Relaxed structures from a DFT study of Al on Si's site at the Si core of the basal 90° Shockley partial in SiC (P63mc)

They can include metastable forms and reference structures, such as a clean host or a free molecule. Learned potentials proposed many of the starting structures, and made any amorphous part.

The defect in the dipole's cell (AlC448Si447, charge +1), relaxed in r2SCAN:
896
Lattice="19.5527 -20.1928 -1.5565 17.7566 20.1928 1.5522 0 0 12.3107" pbc="T T T"
Si 8.974 -2.385 -0.184
C 8.889 -5.503 -0.063
C 17.577 -17.963 -0.011
Si 19.373 -17.339 -0.007
C 19.454 -15.448 -0.009
Si 15.945 -14.786 -0.011
Si 21.245 -14.823 -0.01
C 15.971 -12.9 -0.011
C 21.283 -12.922 -0.012
Si 14.208 -12.269 -0.011
Si 19.513 -12.287 -0.011
Si 24.853 -12.311 -0.019
C 14.204 -10.399 -0.012
C 19.519 -10.396 -0.011
C 24.864 -10.4 -0.014
Si 12.429 -9.786 -0.014
Si 17.742 -9.764 -0.01
Si 23.082 -9.76 -0.011
Si 28.432 -9.762 -0.015
C 12.41 -7.914 -0.019
C 17.718 -7.873 -0.01
C 23.07 -7.852 -0.009
C 28.44 -7.832 -0.009
Si 8.882 -7.351 -0.035
Si 14.17 -7.28 -0.012
Si 19.487 -7.243 -0.009
Si 24.852 -7.207 -0.008
Si 30.233 -7.209 -0.018
C 14.128 -5.404 -0.008
C 19.432 -5.352 -0.007
C 24.816 -5.303 -0.005
C 30.261 -5.294 -0.024
Si 10.643 -4.885 -0.019
Si 5.408 -4.811 -0.021
Si 15.873 -4.748 -0.006
Si 21.197 -4.712 -0.008
Si 32.08 -4.691 -0.013
Si 26.6 -4.623 0.017
C 10.652 -3.055 -0.008
C 5.49 -2.925 -0.018
C 15.774 -2.856 0.002
C 21.084 -2.814 -0.01
C 32.182 -2.783 -0.026
C 26.492 -2.728 0.012
Si 13.988 -2.253 0.004
Si 3.79 -2.238 0.012
Si 19.265 -2.202 -0.004
Si 24.655 -2.156 -0.001
Si 30.388 -2.127 -0.016
C 13.787 -0.366 0.028
C 19.062 -0.314 -0.001
C 36.002 -0.303 -0.001
C 4.053 -0.345 0.072
Si 5.933 0.244 0.124
Si 11.992 0.23 0.072
Si 27.237 0.55 0.325
Si 9.406 0.205 1.202
C 8.071 -3.027 1.363
Si 25.06 0.525 1.446
C 8.969 2.095 1.414
C 20.23 -17.98 1.535
C 22.119 -15.466 1.53
C 16.806 -15.429 1.528
Si 23.921 -14.851 1.523
Si 18.587 -14.805 1.529
C 13.326 -12.88 1.529
C 18.623 -12.911 1.528
C 23.953 -12.94 1.522
Si 16.858 -12.278 1.528
Si 22.178 -12.297 1.526
C 11.549 -10.408 1.526
C 16.859 -10.396 1.528
C 22.188 -10.398 1.528
C 27.539 -10.41 1.522
Si 9.772 -9.804 1.523
Si 15.084 -9.773 1.527
Si 20.407 -9.763 1.529
Si 25.76 -9.756 1.525
C 9.764 -7.941 1.511
C 15.061 -7.891 1.526
C 20.387 -7.864 1.53
C 25.76 -7.834 1.529
Si 11.528 -7.322 1.526
Si 16.822 -7.256 1.529
Si 22.163 -7.231 1.53
Si 27.546 -7.18 1.534
C 6.256 -5.455 1.516
C 11.508 -5.462 1.53
C 16.77 -5.371 1.533
C 22.112 -5.335 1.532
C 27.551 -5.256 1.544
Si 8.029 -4.875 1.458
Si 13.24 -4.785 1.53
Si 18.524 -4.727 1.533
Si 23.887 -4.688 1.533
Si 29.392 -4.644 1.531
C 2.888 -2.87 1.542
C 13.167 -2.895 1.542
C 18.412 -2.833 1.536
C 23.773 -2.789 1.534
C 29.546 -2.776 1.528
Si 6.372 -2.357 1.527
Si 11.396 -2.31 1.527
Si 16.61 -2.217 1.543
Si 21.942 -2.187 1.533
Si 33.117 -2.181 1.529
C 21.706 -0.297 1.531
C 33.346 -0.28 1.512
Si 19.898 0.328 1.54
Si 35.161 0.341 1.532
Si 29.943 0.432 1.51
C 19.731 2.219 1.543
Si 5.183 2.797 1.545
Si 10.754 2.758 1.516
Si 16.156 2.822 1.547
Si 21.471 2.868 1.542
Si 31.87 2.912 1.541
C 5.249 4.697 1.536
C 10.689 4.66 1.531
C 16.07 4.712 1.543
C 21.4 4.749 1.545
C 31.926 4.79 1.543
Si 7.057 5.308 1.509
Si 12.47 5.316 1.54
Si 17.839 5.356 1.543
Si 28.429 5.466 1.547
C 7.077 7.229 1.527
C 12.444 7.226 1.541
C 17.8 7.251 1.543
C 23.121 7.282 1.546
C 28.427 7.325 1.543
Si 10.654 7.854 1.538
Si 16.013 7.87 1.543
Si 21.342 7.889 1.544
Si 26.652 7.921 1.547
C 10.657 9.772 1.542
C 16.007 9.765 1.544
C 21.329 9.765 1.543
C 26.644 9.778 1.538
Si 14.229 10.402 1.544
Si 19.558 10.397 1.544
Si 24.867 10.386 1.54
C 14.251 12.31 1.547
C 19.572 12.287 1.545
C 24.865 12.252 1.535
Si 16.039 12.929 1.547
Si 21.347 12.9 1.542
C 16.095 14.825 1.55
C 21.389 14.781 1.544
Si 17.891 15.449 1.55
Al 27.639 -2.135 1.59
C 11.156 -0.42 1.593
C 1.342 -0.317 1.553
C 16.396 -0.331 1.56
Si 3.152 0.303 1.569
Si 14.572 0.285 1.584
C 3.352 2.194 1.552
C 14.385 2.178 1.551
C 30.1 2.312 1.553
C 24.928 2.37 1.553
Si 26.673 3 1.594
C 26.668 4.847 1.569
Si 23.147 5.406 1.55
C 18.004 17.347 1.556
Si 16.256 17.992 1.553
C 28.192 -0.18 1.691
C 6.745 -0.522 1.759
C 8.277 -0.526 2.472
Si 8.808 -2.356 2.906
Si 8.882 -7.337 3.046
C 8.878 -5.478 3.02
Si 10.617 -4.829 3.05
C 24.409 -0.252 3.014
C 30.778 -0.247 3.022
Si 7.943 2.719 2.972
C 7.955 4.641 3.027
C 17.573 -17.963 3.067
Si 19.369 -17.339 3.071
C 19.452 -15.448 3.068
Si 15.952 -14.778 3.068
Si 21.243 -14.822 3.067
C 15.976 -12.896 3.068
C 21.281 -12.921 3.065
Si 14.209 -12.272 3.069
Si 19.512 -12.287 3.067
Si 24.855 -12.313 3.058
C 14.206 -10.402 3.067
C 19.518 -10.396 3.068
C 24.865 -10.401 3.064
Si 12.432 -9.791 3.065
Si 17.741 -9.765 3.068
Si 23.082 -9.76 3.066
Si 28.432 -9.761 3.063
C 12.417 -7.924 3.06
C 17.717 -7.874 3.069
C 23.071 -7.852 3.068
C 28.44 -7.831 3.072
Si 14.172 -7.281 3.064
Si 19.486 -7.243 3.069
Si 24.853 -7.207 3.068
Si 30.233 -7.209 3.075
C 14.131 -5.405 3.065
C 19.431 -5.353 3.072
C 24.819 -5.303 3.07
C 30.262 -5.295 3.085
Si 5.409 -4.817 3.065
Si 15.872 -4.746 3.071
Si 21.195 -4.713 3.071
Si 32.084 -4.697 3.075
Si 26.604 -4.621 3.083
C 5.495 -2.94 3.074
C 10.574 -2.935 3.057
C 15.77 -2.852 3.079
C 21.079 -2.817 3.072
C 32.193 -2.795 3.088
C 26.499 -2.726 3.141
Si 3.785 -2.248 3.081
Si 13.979 -2.247 3.086
Si 19.263 -2.203 3.075
Si 24.678 -2.154 3.061
Si 30.409 -2.136 3.056
C 13.702 -0.365 3.141
C 3.971 -0.349 3.111
C 19.056 -0.316 3.075
C 35.998 -0.301 3.078
Si 5.766 0.241 3.147
Si 0.505 0.322 3.095
Si 17.25 0.312 3.087
Si 22.547 0.359 3.056
Si 32.559 0.377 3.06
C 6.068 2.131 3.068
C 11.664 2.12 3.087
C 17.075 2.204 3.083
C 22.361 2.245 3.082
C 32.708 2.263 3.079
C 27.529 2.383 3.149
Si 2.489 2.831 3.094
Si 13.455 2.783 3.09
Si 18.827 2.844 3.08
Si 24.074 2.932 3.104
Si 34.49 2.878 3.079
Si 29.285 3.006 3.087
C 13.379 4.681 3.081
C 18.744 4.73 3.081
C 24.035 4.799 3.098
C 29.301 4.853 3.083
Si 9.759 5.279 3.065
Si 15.158 5.335 3.083
Si 20.501 5.375 3.083
Si 25.784 5.45 3.105
Si 31.073 5.443 3.082
C 9.758 7.207 3.075
C 15.123 7.239 3.082
C 20.465 7.262 3.083
C 25.771 7.312 3.089
Si 7.978 7.862 3.07
Si 13.333 7.86 3.082
Si 18.683 7.879 3.082
Si 23.994 7.907 3.085
Si 29.311 7.925 3.082
C 13.332 9.767 3.083
C 18.673 9.765 3.082
C 23.984 9.771 3.08
Si 11.553 10.418 3.081
Si 16.898 10.399 3.083
Si 22.211 10.392 3.081
C 11.568 12.342 3.085
C 16.918 12.298 3.085
C 22.217 12.271 3.081
Si 18.699 12.918 3.084
Si 23.99 12.87 3.074
Si 13.364 12.951 3.084
C 18.753 14.809 3.087
C 13.41 14.854 3.086
Si 20.539 15.428 3.085
Si 15.22 15.466 3.088
C 15.329 17.368 3.09
Si 18.911 17.979 3.096
Si 11.821 0.221 3.188
Si 27.855 0.578 3.397
Si 8.34 0.214 4.294
C 8.057 -3.006 4.497
Si 30.002 0.542 4.51
C 8.797 2.082 4.503
C 20.229 -17.978 4.609
Si 22.039 -17.358 4.612
C 22.119 -15.465 4.605
C 16.804 -15.433 4.607
Si 18.586 -14.807 4.608
Si 23.92 -14.849 4.597
C 13.323 -12.886 4.607
C 18.622 -12.913 4.607
C 23.953 -12.939 4.597
Si 16.858 -12.278 4.608
Si 22.178 -12.296 4.603
C 11.549 -10.408 4.603
C 16.858 -10.397 4.607
C 22.189 -10.397 4.606
C 27.538 -10.411 4.599
Si 9.773 -9.804 4.598
Si 15.084 -9.772 4.605
Si 20.408 -9.762 4.606
Si 25.759 -9.757 4.603
C 9.765 -7.943 4.584
C 15.06 -7.889 4.605
C 20.389 -7.862 4.608
C 25.758 -7.834 4.608
Si 11.527 -7.32 4.59
Si 16.822 -7.255 4.607
Si 22.166 -7.228 4.607
Si 27.543 -7.184 4.612
C 6.257 -5.461 4.598
C 11.506 -5.457 4.583
C 16.769 -5.37 4.61
C 22.118 -5.33 4.61
C 27.532 -5.253 4.625
Si 8.02 -4.866 4.556
Si 13.247 -4.796 4.604
Si 18.523 -4.728 4.611
Si 23.895 -4.677 4.607
Si 29.335 -4.617 4.606
C 2.89 -2.865 4.622
C 13.181 -2.917 4.614
C 18.41 -2.834 4.614
C 23.786 -2.771 4.611
C 29.334 -2.639 4.6
Si 11.415 -2.363 4.627
Si 6.376 -2.298 4.609
Si 16.61 -2.217 4.618
Si 21.943 -2.183 4.61
Si 33.131 -2.18 4.612
C 1.356 -0.317 4.643
C 16.409 -0.331 4.625
C 21.702 -0.296 4.589
C 33.352 -0.281 4.607
Si 14.597 0.288 4.641
Si 19.893 0.328 4.607
Si 35.161 0.341 4.617
Si 25.12 0.396 4.595
C 3.367 2.188 4.636
C 14.401 2.18 4.624
C 19.725 2.22 4.618
C 24.963 2.287 4.632
C 30.135 2.386 4.624
Si 10.685 2.685 4.599
Si 5.203 2.782 4.629
Si 16.163 2.825 4.622
Si 21.464 2.868 4.618
Si 31.896 2.943 4.621
C 10.656 4.619 4.611
C 5.256 4.687 4.616
C 16.074 4.714 4.62
C 21.397 4.75 4.621
C 26.664 4.839 4.648
C 31.939 4.81 4.62
Si 7.064 5.294 4.588
Si 12.453 5.296 4.617
Si 17.841 5.357 4.621
Si 23.141 5.418 4.626
Si 28.427 5.455 4.631
C 7.08 7.221 4.604
C 12.436 7.215 4.618
C 17.801 7.251 4.621
C 23.117 7.29 4.623
C 28.427 7.319 4.623
Si 10.652 7.854 4.615
Si 16.014 7.871 4.62
Si 21.339 7.892 4.622
Si 26.652 7.919 4.625
C 10.657 9.772 4.619
C 16.007 9.766 4.621
C 21.328 9.767 4.62
C 26.643 9.776 4.616
Si 14.229 10.404 4.621
Si 19.556 10.397 4.621
Si 24.868 10.387 4.617
C 14.251 12.312 4.623
C 19.571 12.287 4.623
C 24.866 12.256 4.612
Si 16.039 12.93 4.624
Si 21.346 12.899 4.621
C 16.094 14.826 4.626
C 21.388 14.779 4.622
Si 17.891 15.451 4.627
C 18.003 17.35 4.634
Si 16.254 17.993 4.632
Si 27.367 -2.093 4.655
C 6.593 -0.402 4.689
Si 3.18 0.298 4.669
Si 26.668 2.985 4.673
C 11.026 -0.533 4.837
C 26.912 -0.23 4.762
C 9.483 -0.554 5.514
Si 8.974 -2.385 5.971
C 17.577 -17.964 6.144
Si 19.373 -17.34 6.148
C 19.454 -15.449 6.146
Si 15.942 -14.79 6.145
Si 21.245 -14.823 6.145
C 15.97 -12.903 6.145
C 21.283 -12.922 6.143
Si 14.207 -12.27 6.144
Si 19.513 -12.287 6.145
Si 24.853 -12.311 6.136
C 14.204 -10.399 6.143
C 19.519 -10.396 6.145
C 24.864 -10.4 6.142
Si 12.429 -9.786 6.142
Si 17.742 -9.764 6.145
Si 23.083 -9.758 6.144
Si 28.432 -9.764 6.139
C 12.41 -7.914 6.137
C 17.718 -7.873 6.146
C 23.074 -7.846 6.146
C 28.441 -7.836 6.146
Si 8.882 -7.351 6.12
Si 14.17 -7.28 6.144
Si 19.487 -7.242 6.147
Si 24.857 -7.202 6.146
Si 30.233 -7.211 6.138
C 8.889 -5.503 6.093
C 14.128 -5.404 6.147
C 19.432 -5.352 6.149
C 30.259 -5.291 6.135
Si 10.643 -4.885 6.137
Si 5.408 -4.811 6.135
Si 15.872 -4.747 6.15
Si 21.196 -4.711 6.148
Si 32.08 -4.695 6.144
C 10.652 -3.055 6.147
C 5.49 -2.925 6.137
C 21.078 -2.813 6.149
C 32.162 -2.785 6.14
Si 30.371 -2.125 6.123
C 24.263 -0.261 6.106
C 30.646 -0.225 6.089
Si 22.498 0.355 6.134
Si 32.509 0.375 6.132
C 11.691 2.121 6.143
Si 7.954 2.723 6.091
C 7.958 4.644 6.126
Si 9.76 5.282 6.145
Si 7.978 7.862 6.146
C 24.827 -5.287 6.152
Si 26.618 -4.625 6.182
C 15.773 -2.856 6.157
C 26.568 -2.681 6.248
Si 13.988 -2.253 6.159
Si 3.79 -2.238 6.167
Si 19.261 -2.201 6.153
Si 24.646 -2.132 6.166
C 13.787 -0.366 6.184
C 4.054 -0.346 6.228
C 19.059 -0.313 6.155
C 36.003 -0.303 6.153
Si 11.992 0.23 6.227
Si 0.499 0.324 6.169
Si 17.242 0.311 6.168
C 6.099 2.14 6.184
C 17.072 2.204 6.164
C 22.352 2.246 6.154
C 32.698 2.258 6.157
C 27.518 2.358 6.221
Si 13.467 2.795 6.154
Si 18.826 2.842 6.16
Si 24.068 2.938 6.154
Si 34.486 2.873 6.16
Si 29.271 2.959 6.179
C 13.384 4.688 6.156
C 18.744 4.729 6.16
C 24.031 4.802 6.159
C 29.295 4.824 6.168
Si 15.161 5.339 6.157
Si 20.501 5.374 6.161
Si 25.782 5.45 6.179
Si 31.066 5.432 6.161
C 9.759 7.21 6.152
C 15.125 7.24 6.159
C 20.465 7.262 6.161
C 25.77 7.312 6.167
Si 13.334 7.859 6.156
Si 18.683 7.879 6.16
Si 23.994 7.907 6.162
Si 29.311 7.926 6.16
C 13.334 9.764 6.158
C 18.672 9.765 6.16
C 23.984 9.771 6.157
Si 11.555 10.412 6.159
Si 16.898 10.399 6.161
Si 22.21 10.392 6.159
C 11.574 12.33 6.163
C 16.918 12.298 6.162
C 22.217 12.27 6.158
Si 13.368 12.946 6.164
Si 18.699 12.919 6.162
Si 23.99 12.867 6.153
C 13.417 14.848 6.167
C 18.753 14.81 6.165
Si 20.539 15.43 6.164
Si 15.224 15.465 6.167
C 15.337 17.366 6.173
Si 18.913 17.979 6.176
Si 5.933 0.244 6.279
Si 27.19 0.547 6.505
Si 9.406 0.205 7.358
C 8.071 -3.027 7.518
Si 8.029 -4.875 7.613
Si 25.071 0.535 7.576
C 8.969 2.095 7.569
C 20.231 -17.98 7.689
C 22.12 -15.466 7.685
C 16.806 -15.431 7.684
Si 23.921 -14.851 7.678
Si 18.587 -14.806 7.684
C 13.326 -12.88 7.684
C 18.622 -12.912 7.683
C 23.953 -12.94 7.677
Si 16.858 -12.278 7.683
Si 22.179 -12.296 7.681
C 11.549 -10.407 7.681
C 16.859 -10.397 7.683
C 22.19 -10.396 7.683
C 27.539 -10.411 7.678
Si 9.772 -9.803 7.679
Si 15.084 -9.773 7.682
Si 20.408 -9.762 7.684
Si 25.76 -9.757 7.68
C 9.764 -7.941 7.667
C 15.061 -7.892 7.681
C 20.389 -7.863 7.685
C 25.76 -7.834 7.685
Si 11.528 -7.322 7.681
Si 16.822 -7.255 7.685
Si 22.165 -7.228 7.685
Si 27.548 -7.194 7.689
C 6.256 -5.455 7.671
C 11.508 -5.462 7.685
C 16.77 -5.371 7.688
C 22.116 -5.332 7.687
C 27.555 -5.271 7.699
Si 13.24 -4.785 7.685
Si 18.523 -4.727 7.688
Si 23.889 -4.682 7.688
Si 29.382 -4.665 7.688
C 2.889 -2.871 7.697
C 13.167 -2.895 7.698
C 18.409 -2.833 7.692
C 23.774 -2.783 7.689
C 29.451 -2.761 7.688
Si 6.372 -2.357 7.682
Si 11.396 -2.31 7.682
Si 16.608 -2.217 7.698
Si 21.936 -2.182 7.688
Si 33.113 -2.181 7.685
C 11.156 -0.42 7.749
C 1.342 -0.317 7.707
C 16.396 -0.331 7.716
C 21.703 -0.295 7.686
C 33.351 -0.283 7.665
Si 3.153 0.303 7.724
Si 14.572 0.286 7.74
Si 19.897 0.329 7.696
Si 35.163 0.339 7.686
Si 29.934 0.402 7.678
C 3.353 2.194 7.707
C 14.385 2.178 7.707
C 19.73 2.22 7.698
C 30.087 2.291 7.712
C 24.919 2.382 7.707
Si 5.183 2.797 7.7
Si 10.754 2.758 7.671
Si 16.156 2.822 7.702
Si 21.469 2.868 7.696
Si 31.863 2.901 7.7
C 5.249 4.697 7.691
C 10.689 4.66 7.687
C 16.07 4.712 7.699
C 21.399 4.75 7.7
C 26.667 4.849 7.726
C 31.922 4.783 7.699
Si 7.057 5.307 7.664
Si 12.47 5.316 7.695
Si 17.839 5.356 7.699
Si 23.146 5.408 7.706
Si 28.428 5.465 7.703
C 7.077 7.229 7.682
C 12.445 7.226 7.696
C 17.8 7.25 7.699
C 23.12 7.283 7.702
C 28.426 7.325 7.698
Si 10.655 7.853 7.693
Si 16.013 7.87 7.699
Si 21.341 7.889 7.7
Si 26.651 7.922 7.702
C 10.658 9.77 7.697
C 16.007 9.765 7.699
C 21.329 9.766 7.698
C 26.644 9.779 7.693
Si 14.229 10.401 7.699
Si 19.557 10.397 7.699
Si 24.867 10.386 7.695
C 14.251 12.309 7.702
C 19.572 12.287 7.7
C 24.865 12.252 7.691
Si 16.04 12.929 7.702
Si 21.347 12.9 7.698
C 16.095 14.824 7.705
C 21.389 14.781 7.699
Si 17.892 15.449 7.705
C 18.004 17.347 7.712
Si 16.256 17.992 7.71
Si 27.654 -2.109 7.751
Si 26.666 3 7.751
C 6.745 -0.522 7.915
C 28.162 -0.242 7.864
C 8.277 -0.526 8.627
Si 8.808 -2.356 9.062
Si 7.943 2.719 9.128
C 17.575 -17.963 9.222
Si 19.37 -17.339 9.226
C 19.452 -15.447 9.223
Si 15.953 -14.777 9.223
Si 21.243 -14.822 9.222
C 15.976 -12.895 9.223
C 21.281 -12.921 9.22
Si 14.21 -12.271 9.223
Si 19.512 -12.287 9.222
Si 24.855 -12.313 9.214
C 14.206 -10.402 9.222
C 19.519 -10.396 9.223
C 24.866 -10.401 9.219
Si 12.432 -9.791 9.22
Si 17.741 -9.765 9.223
Si 23.084 -9.759 9.222
Si 28.432 -9.764 9.219
C 12.417 -7.924 9.215
C 17.717 -7.874 9.223
C 23.074 -7.847 9.224
C 28.441 -7.835 9.228
Si 8.882 -7.337 9.201
Si 14.172 -7.281 9.219
Si 19.487 -7.243 9.224
Si 24.857 -7.204 9.224
Si 30.233 -7.211 9.23
C 8.877 -5.478 9.176
C 14.131 -5.405 9.22
C 19.431 -5.353 9.226
C 24.828 -5.291 9.224
C 30.261 -5.291 9.238
Si 5.409 -4.817 9.221
Si 10.617 -4.829 9.205
Si 15.872 -4.746 9.227
Si 21.195 -4.712 9.226
Si 32.085 -4.701 9.23
Si 26.62 -4.629 9.228
C 5.496 -2.94 9.229
C 10.574 -2.935 9.212
C 15.769 -2.852 9.235
C 21.075 -2.816 9.225
C 32.178 -2.8 9.235
C 26.571 -2.689 9.215
Si 3.785 -2.248 9.237
Si 13.979 -2.247 9.242
Si 19.261 -2.202 9.23
Si 24.679 -2.134 9.199
Si 30.401 -2.128 9.232
C 19.058 -0.315 9.232
C 30.796 -0.251 9.178
C 36 -0.302 9.232
C 24.413 -0.242 9.159
Si 17.251 0.312 9.244
Si 22.553 0.361 9.206
Si 32.562 0.369 9.216
C 6.068 2.131 9.223
C 11.664 2.12 9.242
C 17.075 2.204 9.239
C 22.359 2.247 9.237
C 32.708 2.258 9.234
Si 2.489 2.831 9.249
Si 13.455 2.783 9.246
Si 18.828 2.844 9.236
Si 34.489 2.875 9.234
Si 29.282 3.004 9.244
C 7.955 4.641 9.182
C 13.379 4.681 9.236
C 18.744 4.73 9.237
C 29.301 4.852 9.237
Si 9.759 5.279 9.221
Si 15.158 5.335 9.238
Si 20.501 5.375 9.238
Si 31.073 5.442 9.237
C 9.758 7.207 9.231
C 15.123 7.238 9.238
C 20.465 7.262 9.238
C 25.771 7.314 9.244
Si 7.978 7.861 9.225
Si 13.333 7.86 9.237
Si 18.683 7.879 9.238
Si 23.994 7.907 9.24
Si 29.311 7.925 9.237
C 13.332 9.766 9.238
C 18.673 9.765 9.238
C 23.983 9.771 9.235
Si 11.553 10.416 9.237
Si 16.898 10.399 9.238
Si 22.21 10.392 9.236
C 11.568 12.341 9.24
C 16.919 12.297 9.24
C 22.216 12.271 9.236
Si 13.366 12.948 9.24
Si 18.699 12.918 9.24
Si 23.99 12.87 9.229
C 18.754 14.808 9.242
C 13.411 14.851 9.241
Si 20.539 15.428 9.24
Si 15.221 15.465 9.243
C 15.326 17.367 9.245
C 13.701 -0.365 9.296
C 3.971 -0.35 9.267
Si 5.766 0.241 9.303
Si 11.821 0.221 9.344
Si 0.506 0.322 9.25
C 27.531 2.375 9.297
Si 24.071 2.934 9.255
C 24.033 4.801 9.254
Si 25.782 5.452 9.259
Si 18.913 17.979 9.251
Si 27.862 0.568 9.576
Si 8.34 0.214 10.449
C 9.765 -7.943 10.739
Si 11.527 -7.32 10.745
C 11.506 -5.456 10.738
Si 8.02 -4.866 10.712
C 8.057 -3.006 10.652
C 23.79 -2.769 10.747
C 21.715 -0.296 10.745
Si 25.123 0.394 10.745
Si 29.994 0.543 10.655
C 8.797 2.082 10.659
Si 7.064 5.294 10.744
C 20.229 -17.978 10.764
Si 22.039 -17.358 10.767
C 22.119 -15.464 10.76
C 16.806 -15.431 10.762
Si 18.587 -14.806 10.763
Si 23.92 -14.849 10.753
C 13.323 -12.884 10.762
C 18.623 -12.912 10.762
C 23.953 -12.939 10.753
Si 16.858 -12.277 10.762
Si 22.178 -12.296 10.758
C 11.549 -10.408 10.759
C 16.859 -10.396 10.762
C 22.189 -10.397 10.76
C 27.538 -10.411 10.755
Si 9.773 -9.804 10.754
Si 15.084 -9.771 10.761
Si 20.408 -9.762 10.761
Si 25.759 -9.757 10.758
C 15.06 -7.889 10.76
C 20.389 -7.862 10.763
C 25.758 -7.834 10.763
Si 16.822 -7.255 10.762
Si 22.166 -7.228 10.763
Si 27.543 -7.184 10.766
C 6.257 -5.461 10.753
C 16.769 -5.37 10.765
C 22.119 -5.329 10.763
C 27.532 -5.254 10.775
Si 13.247 -4.796 10.76
Si 18.523 -4.728 10.766
Si 23.896 -4.677 10.763
Si 29.335 -4.615 10.767
C 2.89 -2.865 10.777
C 13.181 -2.917 10.769
C 18.41 -2.834 10.769
C 29.334 -2.636 10.766
Si 11.414 -2.363 10.782
Si 6.376 -2.298 10.765
Si 16.61 -2.218 10.773
Si 21.947 -2.183 10.757
Si 33.134 -2.18 10.763
Si 27.363 -2.096 10.823
C 6.593 -0.402 10.844
C 1.356 -0.317 10.799
C 16.41 -0.331 10.781
C 33.359 -0.282 10.762
Si 3.18 0.298 10.824
Si 14.597 0.288 10.797
Si 19.899 0.329 10.764
Si 35.162 0.34 10.773
C 3.367 2.188 10.791
C 14.401 2.18 10.779
C 19.727 2.219 10.775
C 24.963 2.287 10.783
C 30.139 2.389 10.776
Si 10.684 2.685 10.755
Si 5.203 2.782 10.784
Si 16.163 2.825 10.777
Si 21.466 2.867 10.773
Si 31.897 2.943 10.775
Si 26.669 2.986 10.819
C 10.656 4.619 10.766
C 5.256 4.687 10.772
C 16.075 4.714 10.776
C 21.397 4.75 10.777
C 26.665 4.839 10.798
C 31.94 4.811 10.775
Si 12.453 5.295 10.772
Si 17.841 5.357 10.776
Si 23.142 5.417 10.782
Si 28.428 5.456 10.784
C 7.08 7.221 10.76
C 12.437 7.215 10.774
C 17.801 7.251 10.776
C 23.117 7.289 10.78
C 28.427 7.32 10.778
Si 10.653 7.853 10.77
Si 16.014 7.87 10.776
Si 21.34 7.892 10.777
Si 26.652 7.92 10.78
C 10.658 9.771 10.774
C 16.008 9.765 10.777
C 21.328 9.767 10.776
C 26.643 9.777 10.771
Si 14.23 10.403 10.776
Si 19.557 10.397 10.777
Si 24.868 10.388 10.772
C 14.251 12.311 10.778
C 19.571 12.287 10.778
C 24.866 12.256 10.767
Si 16.04 12.929 10.779
Si 21.346 12.899 10.776
C 16.096 14.825 10.78
C 21.388 14.779 10.777
Si 17.892 15.45 10.782
C 18.005 17.35 10.787
Si 16.255 17.992 10.785
C 26.893 -0.238 10.919
C 11.026 -0.533 10.992
C 9.483 -0.554 11.669
C 30.654 -0.218 12.24
Si 7.954 2.723 12.247
C 24.285 -0.267 12.267
Si 0.498 0.324 12.326
Si 17.244 0.311 12.323
Si 22.506 0.357 12.295
Si 32.509 0.377 12.283
C 6.099 2.14 12.34
C 11.691 2.121 12.298
C 17.072 2.203 12.319
C 22.356 2.246 12.311
C 32.702 2.261 12.311
Si 13.467 2.795 12.309
Si 18.827 2.842 12.316
Si 24.073 2.933 12.306
Si 34.487 2.874 12.314
Si 29.278 2.966 12.329
C 7.958 4.644 12.282
C 13.384 4.688 12.312
C 18.744 4.728 12.316
C 24.034 4.799 12.316
C 29.296 4.829 12.322
Si 9.76 5.282 12.3
Si 15.161 5.339 12.313
Si 20.501 5.374 12.316
Si 25.784 5.449 12.332
Si 31.068 5.435 12.315
C 9.759 7.21 12.308
C 15.125 7.24 12.314
C 20.465 7.261 12.316
C 25.771 7.311 12.321
Si 7.978 7.862 12.302
Si 13.334 7.859 12.312
Si 18.683 7.879 12.316
Si 23.994 7.906 12.318
Si 29.312 7.926 12.315
C 13.334 9.764 12.314
C 18.673 9.765 12.316
C 23.984 9.771 12.312
Si 11.555 10.412 12.314
Si 16.898 10.399 12.316
Si 22.211 10.392 12.314
C 11.574 12.33 12.317
C 16.918 12.298 12.318
C 22.217 12.27 12.314
Si 13.368 12.946 12.319
Si 18.699 12.919 12.317
Si 23.99 12.867 12.308
C 13.418 14.847 12.321
C 18.753 14.81 12.32
Si 20.539 15.43 12.319
Si 15.225 15.464 12.321
C 15.339 17.365 12.322
Si 18.913 17.979 12.331
C 27.519 2.365 12.365
